Relaxed structures from a DFT study of RuO4 adsorbed on bare amorphous Al2O3

They can include metastable forms and reference structures, such as a clean host or a free molecule. Learned potentials proposed many of the starting structures, and made any amorphous part.

A slab (Al36H6O61Ru), relaxed in r2SCAN+rVV10 with the first 52 atoms held:
104
Lattice="10.3634 0 0 -0.0736 10.699 0 0 0 27.5" pbc="T T F"
H 0.559 4.656 6
H 9.607 0.713 6.198
H 5.632 10.403 6.731
O 0.467 5.129 6.828
O 9.748 10.666 6.761
H 9.216 6.821 7.071
O 5.081 10.394 7.52
H 5.85 3.325 7.611
H 1.074 0.032 7.696
O 8.667 6.339 7.703
O 9.895 2.857 7.856
O 7.309 9.059 7.923
O 7.394 1.112 8.008
O 5.21 2.731 8.013
O 2.407 3.369 8.13
Al 9.449 4.684 8.081
Al 1.776 5.05 8.104
O 2.843 6.349 8.106
Al 8.641 10.293 8.097
O 1.708 0.529 8.281
Al 1.059 2.227 8.485
Al 5.694 1.061 8.626
O 7.882 4.029 8.639
O 9.609 8.793 8.656
Al 8.473 2.212 8.85
Al 5.698 9.097 8.78
Al 8.071 7.672 8.858
O 3.776 9.044 9.201
Al 3.864 3.176 9.336
O 0.419 4.942 9.326
O 9.387 0.712 9.424
Al 3.141 7.388 9.432
O 4.031 1.361 9.509
O 6.329 7.542 9.528
Al 2.936 10.63 9.5
O 5.972 10.427 9.972
Al 6.879 4.149 10.114
O 0.801 2.328 10.245
O 5.134 4.168 10.174
Al 10.305 8.272 10.16
O 1.593 7.613 10.329
O 9.011 7.104 10.36
O 7.605 2.534 10.503
O 2.728 4.054 10.619
Al 0.226 0.58 10.739
O 4.096 6.629 10.674
Al 0.954 4.024 10.782
O 1.936 10.629 10.955
O 7.274 5.504 11.122
Al 5.875 6.843 11.183
O 9.971 9.604 11.252
Al 4.009 4.947 11.604
Al 5.899 10.108 11.675
Al 8.94 6.044 11.797
Al 8.109 1.831 11.993
O 10.147 4.632 12.009
Al 1.836 7.175 12.05
O 6.303 8.391 12.143
O 9.787 1.37 12.179
O 7.265 0.366 12.472
O 0.111 7.342 12.504
O 4.409 10.537 12.535
O 2.46 5.626 12.618
O 5.206 5.951 12.64
O 4.57 3.466 12.673
Al 2.532 10.357 12.694
O 2.555 8.512 12.928
Al 10.102 9.02 12.928
O 2.345 1.484 13.219
O 7.601 2.803 13.413
Al 0.596 1.375 13.533
O 8.518 5.846 13.543
O 0.773 10.312 13.552
Al 3.504 2.619 13.818
Al 5.924 3.245 13.806
Al 6.917 8.33 13.816
O 8.556 9.04 13.792
Al 9.901 4.674 13.901
Al 7.811 10.621 14.13
O 0.018 2.903 14.181
Al 4.871 0.042 14.311
Al 2.411 5.372 14.381
Al 5.119 6.055 14.356
O 5.016 1.8 14.492
O 6.294 9.855 14.587
Al 2.729 8.375 14.744
O 2.987 3.861 14.849
O 0.742 5.586 14.837
Al 8.755 2.638 14.865
O 6.063 4.627 14.865
O 3.539 6.701 14.891
O 6.45 7.076 14.861
O 3.44 9.932 14.93
O 8.723 0.97 15.147
Al 7.622 5.661 15.186
O 8.732 4.247 15.443
O 1.231 8.18 15.54
Al 0.255 6.881 15.939
O 8.853 6.808 16.074
O 7.206 5.635 17.156
O 0.145 6.341 17.665
Ru 8.736 5.998 17.936
O 8.991 4.53 18.715
O 8.33 7.154 19.071

A slab (Al36H6O61Ru), relaxed in r2SCAN+rVV10 with the first 52 atoms held:
104
Lattice="10.3634 0 0 -0.0736 10.699 0 0 0 27.5" pbc="T T F"
H 0.559 4.656 6
H 9.607 0.713 6.198
H 5.632 10.403 6.731
O 0.467 5.129 6.828
O 9.748 10.666 6.761
H 9.216 6.821 7.071
O 5.081 10.394 7.52
H 5.85 3.325 7.611
H 1.074 0.032 7.696
O 8.667 6.339 7.703
O 9.895 2.857 7.856
O 7.309 9.059 7.923
O 7.394 1.112 8.008
O 5.21 2.731 8.013
O 2.407 3.369 8.13
Al 9.449 4.684 8.081
Al 1.776 5.05 8.104
O 2.843 6.349 8.106
Al 8.641 10.293 8.097
O 1.708 0.529 8.281
Al 1.059 2.227 8.485
Al 5.694 1.061 8.626
O 7.882 4.029 8.639
O 9.609 8.793 8.656
Al 8.473 2.212 8.85
Al 5.698 9.097 8.78
Al 8.071 7.672 8.858
O 3.776 9.044 9.201
Al 3.864 3.176 9.336
O 0.419 4.942 9.326
O 9.387 0.712 9.424
Al 3.141 7.388 9.432
O 4.031 1.361 9.509
O 6.329 7.542 9.528
Al 2.936 10.63 9.5
O 5.972 10.427 9.972
Al 6.879 4.149 10.114
O 0.801 2.328 10.245
O 5.134 4.168 10.174
Al 10.305 8.272 10.16
O 1.593 7.613 10.329
O 9.011 7.104 10.36
O 7.605 2.534 10.503
O 2.728 4.054 10.619
Al 0.226 0.58 10.739
O 4.096 6.629 10.674
Al 0.954 4.024 10.782
O 1.936 10.629 10.955
O 7.274 5.504 11.122
Al 5.875 6.843 11.183
O 9.971 9.604 11.252
Al 4.009 4.947 11.604
Al 5.898 10.108 11.675
Al 8.94 6.044 11.796
Al 8.109 1.83 11.993
O 10.147 4.633 12.008
Al 1.837 7.176 12.051
O 6.301 8.391 12.144
O 9.788 1.369 12.18
O 7.266 0.365 12.47
O 0.112 7.341 12.504
O 4.409 10.536 12.538
O 2.461 5.626 12.618
O 5.207 5.95 12.639
O 4.569 3.465 12.674
Al 2.531 10.357 12.692
O 2.557 8.513 12.929
Al 10.104 9.018 12.927
O 2.344 1.482 13.222
O 7.6 2.801 13.413
Al 0.593 1.372 13.536
O 8.518 5.846 13.543
O 0.774 10.309 13.552
Al 3.503 2.618 13.819
Al 5.924 3.244 13.806
Al 6.917 8.33 13.816
O 8.557 9.038 13.79
Al 9.903 4.676 13.9
Al 7.816 10.62 14.126
O 0.02 2.906 14.178
Al 4.872 0.041 14.314
Al 2.412 5.371 14.381
Al 5.119 6.054 14.355
O 5.016 1.799 14.493
O 6.298 9.857 14.587
Al 2.732 8.374 14.746
O 2.987 3.86 14.85
O 0.743 5.587 14.837
Al 8.758 2.639 14.862
O 6.063 4.626 14.865
O 3.539 6.699 14.891
O 6.45 7.076 14.861
O 3.448 9.927 14.94
O 8.739 0.968 15.135
Al 7.623 5.661 15.186
O 8.732 4.246 15.443
O 1.233 8.18 15.541
Al 0.257 6.882 15.94
O 8.854 6.808 16.072
O 7.207 5.637 17.155
O 0.144 6.348 17.667
Ru 8.734 6.006 17.937
O 8.989 4.541 18.723
O 8.325 7.166 19.067

A slab (Al36H6O61Ru), relaxed in r2SCAN+rVV10 with the first 52 atoms held:
104
Lattice="10.3634 0 0 -0.0736 10.699 0 0 0 27.5" pbc="T T F"
H 0.559 4.656 6
H 9.607 0.713 6.198
H 5.632 10.403 6.731
O 0.467 5.129 6.828
O 9.748 10.666 6.761
H 9.216 6.821 7.071
O 5.081 10.394 7.52
H 5.85 3.325 7.611
H 1.074 0.032 7.696
O 8.667 6.339 7.703
O 9.895 2.857 7.856
O 7.309 9.059 7.923
O 7.394 1.112 8.008
O 5.21 2.731 8.013
O 2.407 3.369 8.13
Al 9.449 4.684 8.081
Al 1.776 5.05 8.104
O 2.843 6.349 8.106
Al 8.641 10.293 8.097
O 1.708 0.529 8.281
Al 1.059 2.227 8.485
Al 5.694 1.061 8.626
O 7.882 4.029 8.639
O 9.609 8.793 8.656
Al 8.473 2.212 8.85
Al 5.698 9.097 8.78
Al 8.071 7.672 8.858
O 3.776 9.044 9.201
Al 3.864 3.176 9.336
O 0.419 4.942 9.326
O 9.387 0.712 9.424
Al 3.141 7.388 9.432
O 4.031 1.361 9.509
O 6.329 7.542 9.528
Al 2.936 10.63 9.5
O 5.972 10.427 9.972
Al 6.879 4.149 10.114
O 0.801 2.328 10.245
O 5.134 4.168 10.174
Al 10.305 8.272 10.16
O 1.593 7.613 10.329
O 9.011 7.104 10.36
O 7.605 2.534 10.503
O 2.728 4.054 10.619
Al 0.226 0.58 10.739
O 4.096 6.629 10.674
Al 0.954 4.024 10.782
O 1.936 10.629 10.955
O 7.274 5.504 11.122
Al 5.875 6.843 11.183
O 9.971 9.604 11.252
Al 4.009 4.947 11.604
Al 5.839 10.131 11.679
Al 8.913 6.038 11.8
O 10.157 4.66 11.941
Al 8.099 1.843 12.001
Al 1.859 7.192 12.064
O 9.779 1.387 12.167
O 6.228 8.405 12.157
O 7.249 0.36 12.432
O 0.113 7.321 12.539
O 2.458 5.634 12.637
O 5.236 5.908 12.633
O 4.359 10.556 12.577
O 4.472 3.448 12.695
Al 2.445 10.387 12.719
Al 10.075 9.003 12.895
O 2.57 8.516 12.97
O 2.163 1.468 13.334
O 7.523 2.778 13.416
O 8.579 5.697 13.601
O 0.739 10.239 13.565
Al 0.345 1.305 13.719
Al 10.046 4.677 13.742
O 8.521 8.995 13.716
Al 3.378 2.596 13.84
Al 5.836 3.169 13.821
Al 6.859 8.375 13.824
Al 7.874 10.615 14.044
O 10.211 3.018 14.248
Al 4.866 0.043 14.355
Al 2.444 5.38 14.413
Al 5.184 5.989 14.356
O 4.886 1.785 14.504
O 6.35 9.928 14.603
O 9.112 0.931 14.771
O 0.744 5.613 14.809
O 6.497 7.048 14.815
Al 2.827 8.34 14.782
O 2.861 3.827 14.882
O 5.953 4.514 14.929
O 3.615 6.662 14.89
Al 8.571 2.642 14.963
O 3.549 9.855 15.061
Al 7.831 5.899 15.337
Al 0.159 7.036 15.651
O 1.388 8.14 15.678
O 8.435 4.223 15.805
O 7.176 2.253 16.114
O 8.929 7.02 16.074
Ru 6.829 3.77 17.079
O 6.886 5.519 17.056
O 5.199 3.468 17.346
O 7.621 3.396 18.506

A slab (Al36H6O61Ru), relaxed in r2SCAN+rVV10 with the first 52 atoms held:
104
Lattice="10.3634 0 0 -0.0736 10.699 0 0 0 27.5" pbc="T T F"
H 0.559 4.656 6
H 9.607 0.713 6.198
H 5.632 10.403 6.731
O 0.467 5.129 6.828
O 9.748 10.666 6.761
H 9.216 6.821 7.071
O 5.081 10.394 7.52
H 5.85 3.325 7.611
H 1.074 0.032 7.696
O 8.667 6.339 7.703
O 9.895 2.857 7.856
O 7.309 9.059 7.923
O 7.394 1.112 8.008
O 5.21 2.731 8.013
O 2.407 3.369 8.13
Al 9.449 4.684 8.081
Al 1.776 5.05 8.104
O 2.843 6.349 8.106
Al 8.641 10.293 8.097
O 1.708 0.529 8.281
Al 1.059 2.227 8.485
Al 5.694 1.061 8.626
O 7.882 4.029 8.639
O 9.609 8.793 8.656
Al 8.473 2.212 8.85
Al 5.698 9.097 8.78
Al 8.071 7.672 8.858
O 3.776 9.044 9.201
Al 3.864 3.176 9.336
O 0.419 4.942 9.326
O 9.387 0.712 9.424
Al 3.141 7.388 9.432
O 4.031 1.361 9.509
O 6.329 7.542 9.528
Al 2.936 10.63 9.5
O 5.972 10.427 9.972
Al 6.879 4.149 10.114
O 0.801 2.328 10.245
O 5.134 4.168 10.174
Al 10.305 8.272 10.16
O 1.593 7.613 10.329
O 9.011 7.104 10.36
O 7.605 2.534 10.503
O 2.728 4.054 10.619
Al 0.226 0.58 10.739
O 4.096 6.629 10.674
Al 0.954 4.024 10.782
O 1.936 10.629 10.955
O 7.274 5.504 11.122
Al 5.875 6.843 11.183
O 9.971 9.604 11.252
Al 4.009 4.947 11.604
Al 5.864 10.118 11.681
Al 8.939 6.024 11.764
Al 8.113 1.833 11.994
O 10.132 4.625 11.981
Al 1.881 7.192 12.059
O 9.785 1.356 12.17
O 6.253 8.399 12.166
O 7.275 0.346 12.423
O 0.155 7.336 12.519
O 2.477 5.629 12.624
O 5.222 5.925 12.644
O 4.39 10.557 12.587
O 4.53 3.455 12.711
Al 2.485 10.377 12.696
Al 10.1 8.997 12.893
O 2.602 8.519 12.963
O 2.253 1.443 13.333
O 7.553 2.739 13.448
O 8.531 5.872 13.489
O 0.778 10.235 13.549
Al 0.424 1.286 13.679
O 8.555 8.99 13.744
Al 3.434 2.601 13.849
Al 5.89 3.23 13.845
Al 6.892 8.352 13.837
Al 9.89 4.638 13.867
Al 7.895 10.61 14.035
O -0.004 2.939 14.183
Al 4.878 0.034 14.363
Al 2.394 5.374 14.392
Al 5.125 6.034 14.364
O 4.96 1.8 14.542
O 6.371 9.929 14.605
O 9.117 0.91 14.812
O 0.711 5.614 14.78
Al 2.751 8.356 14.789
Al 8.71 2.632 14.927
O 2.959 3.864 14.886
O 6.074 4.621 14.929
O 3.545 6.675 14.91
O 6.437 7.077 14.867
Al 7.75 5.777 15.141
O 3.558 9.839 15.085
O 8.731 4.298 15.378
Al 0.021 7.007 15.597
O 1.24 8.15 15.593
O 8.791 6.862 16.086
O 7.322 2.299 16.3
O 4.794 3.163 17.17
Ru 6.431 3.197 17.496
O 7.007 4.773 17.584
O 6.701 2.455 18.974

A slab (Al36H6O61Ru), relaxed in r2SCAN+rVV10 with the first 52 atoms held:
104
Lattice="10.3634 0 0 -0.0736 10.699 0 0 0 27.5" pbc="T T F"
H 0.559 4.656 6
H 9.607 0.713 6.198
H 5.632 10.403 6.731
O 0.467 5.129 6.828
O 9.748 10.666 6.761
H 9.216 6.821 7.071
O 5.081 10.394 7.52
H 5.85 3.325 7.611
H 1.074 0.032 7.696
O 8.667 6.339 7.703
O 9.895 2.857 7.856
O 7.309 9.059 7.923
O 7.394 1.112 8.008
O 5.21 2.731 8.013
O 2.407 3.369 8.13
Al 9.449 4.684 8.081
Al 1.776 5.05 8.104
O 2.843 6.349 8.106
Al 8.641 10.293 8.097
O 1.708 0.529 8.281
Al 1.059 2.227 8.485
Al 5.694 1.061 8.626
O 7.882 4.029 8.639
O 9.609 8.793 8.656
Al 8.473 2.212 8.85
Al 5.698 9.097 8.78
Al 8.071 7.672 8.858
O 3.776 9.044 9.201
Al 3.864 3.176 9.336
O 0.419 4.942 9.326
O 9.387 0.712 9.424
Al 3.141 7.388 9.432
O 4.031 1.361 9.509
O 6.329 7.542 9.528
Al 2.936 10.63 9.5
O 5.972 10.427 9.972
Al 6.879 4.149 10.114
O 0.801 2.328 10.245
O 5.134 4.168 10.174
Al 10.305 8.272 10.16
O 1.593 7.613 10.329
O 9.011 7.104 10.36
O 7.605 2.534 10.503
O 2.728 4.054 10.619
Al 0.226 0.58 10.739
O 4.096 6.629 10.674
Al 0.954 4.024 10.782
O 1.936 10.629 10.955
O 7.274 5.504 11.122
Al 5.875 6.843 11.183
O 9.971 9.604 11.252
Al 4.009 4.947 11.604
Al 5.859 10.127 11.678
Al 8.941 6.022 11.765
Al 8.115 1.85 12.012
O 10.13 4.613 11.983
Al 1.882 7.187 12.056
O 9.792 1.377 12.167
O 6.241 8.407 12.157
O 7.282 0.351 12.4
O 0.149 7.322 12.519
O 2.468 5.622 12.625
O 5.213 5.937 12.638
O 4.391 10.568 12.591
O 4.548 3.456 12.724
Al 2.492 10.376 12.694
Al 10.103 8.988 12.89
O 2.605 8.514 12.955
O 2.256 1.444 13.337
O 7.567 2.695 13.533
O 8.524 5.818 13.491
O 0.79 10.226 13.533
Al 0.429 1.274 13.676
O 8.545 8.972 13.718
Al 6.872 8.368 13.826
Al 3.443 2.601 13.854
Al 5.894 3.23 13.887
Al 9.894 4.626 13.857
Al 7.903 10.6 13.999
O 0.006 2.938 14.221
Al 4.877 0.044 14.373
Al 2.387 5.368 14.395
Al 5.107 6.044 14.357
O 4.963 1.805 14.569
O 6.378 9.947 14.591
O 9.16 0.859 14.761
O 0.698 5.599 14.785
Al 2.745 8.356 14.781
O 2.955 3.862 14.884
O 6.09 4.657 14.901
O 3.529 6.675 14.908
O 6.412 7.101 14.854
Al 8.777 2.573 14.995
Al 7.689 5.78 15.122
O 3.558 9.834 15.076
O 8.692 4.291 15.418
Al 0.017 7.002 15.589
O 1.226 8.151 15.572
O 8.773 6.871 16.036
O 8.333 2.33 16.821
O 7.3 5.03 17.43
O 10.021 4.6 17.649
Ru 8.507 3.875 17.681
O 8.285 3.361 19.264

A slab (Al36H6O61Ru), relaxed in r2SCAN+rVV10 with the first 52 atoms held:
104
Lattice="10.3634 0 0 -0.0736 10.699 0 0 0 27.5" pbc="T T F"
H 0.559 4.656 6
H 9.607 0.713 6.198
H 5.632 10.403 6.731
O 0.467 5.129 6.828
O 9.748 10.666 6.761
H 9.216 6.821 7.071
O 5.081 10.394 7.52
H 5.85 3.325 7.611
H 1.074 0.032 7.696
O 8.667 6.339 7.703
O 9.895 2.857 7.856
O 7.309 9.059 7.923
O 7.394 1.112 8.008
O 5.21 2.731 8.013
O 2.407 3.369 8.13
Al 9.449 4.684 8.081
Al 1.776 5.05 8.104
O 2.843 6.349 8.106
Al 8.641 10.293 8.097
O 1.708 0.529 8.281
Al 1.059 2.227 8.485
Al 5.694 1.061 8.626
O 7.882 4.029 8.639
O 9.609 8.793 8.656
Al 8.473 2.212 8.85
Al 5.698 9.097 8.78
Al 8.071 7.672 8.858
O 3.776 9.044 9.201
Al 3.864 3.176 9.336
O 0.419 4.942 9.326
O 9.387 0.712 9.424
Al 3.141 7.388 9.432
O 4.031 1.361 9.509
O 6.329 7.542 9.528
Al 2.936 10.63 9.5
O 5.972 10.427 9.972
Al 6.879 4.149 10.114
O 0.801 2.328 10.245
O 5.134 4.168 10.174
Al 10.305 8.272 10.16
O 1.593 7.613 10.329
O 9.011 7.104 10.36
O 7.605 2.534 10.503
O 2.728 4.054 10.619
Al 0.226 0.58 10.739
O 4.096 6.629 10.674
Al 0.954 4.024 10.782
O 1.936 10.629 10.955
O 7.274 5.504 11.122
Al 5.875 6.843 11.183
O 9.971 9.604 11.252
Al 4.009 4.947 11.604
Al 5.893 10.107 11.678
Al 8.944 6.036 11.778
Al 8.097 1.83 11.996
O 10.143 4.619 12
Al 1.835 7.178 12.051
O 6.295 8.392 12.148
O 9.779 1.367 12.178
O 7.253 0.367 12.474
O 0.113 7.348 12.5
O 4.402 10.539 12.544
O 2.458 5.627 12.615
O 4.574 3.485 12.705
O 5.203 5.955 12.652
Al 2.53 10.357 12.693
O 2.557 8.512 12.934
Al 10.091 9.022 12.928
O 2.347 1.49 13.22
O 7.583 2.798 13.412
Al 0.596 1.375 13.522
O 8.519 5.845 13.499
O 0.773 10.313 13.549
Al 3.5 2.627 13.831
Al 6.91 8.335 13.827
O 8.544 9.056 13.78
Al 5.927 3.273 13.853
Al 9.879 4.648 13.887
Al 7.793 10.626 14.137
O 0.006 2.885 14.186
Al 4.855 0.046 14.322
Al 2.382 5.37 14.374
Al 5.121 6.053 14.374
O 5.005 1.807 14.515
O 6.276 9.859 14.592
O 0.709 5.583 14.805
Al 2.7 8.376 14.751
Al 8.736 2.631 14.867
O 2.965 3.864 14.864
O 6.085 4.654 14.929
O 3.514 6.695 14.91
O 6.438 7.085 14.874
O 3.417 9.934 14.94
Al 7.73 5.745 15.15
O 8.687 0.969 15.173
O 8.699 4.24 15.408
O 1.133 8.169 15.457
Al 0.076 6.879 15.856
O 8.778 6.798 16.108
O 3.027 8.155 17.414
O 0.965 6.417 17.496
O 3.549 5.543 18.118
Ru 2.468 6.815 18.263
O 2.203 7.216 19.87
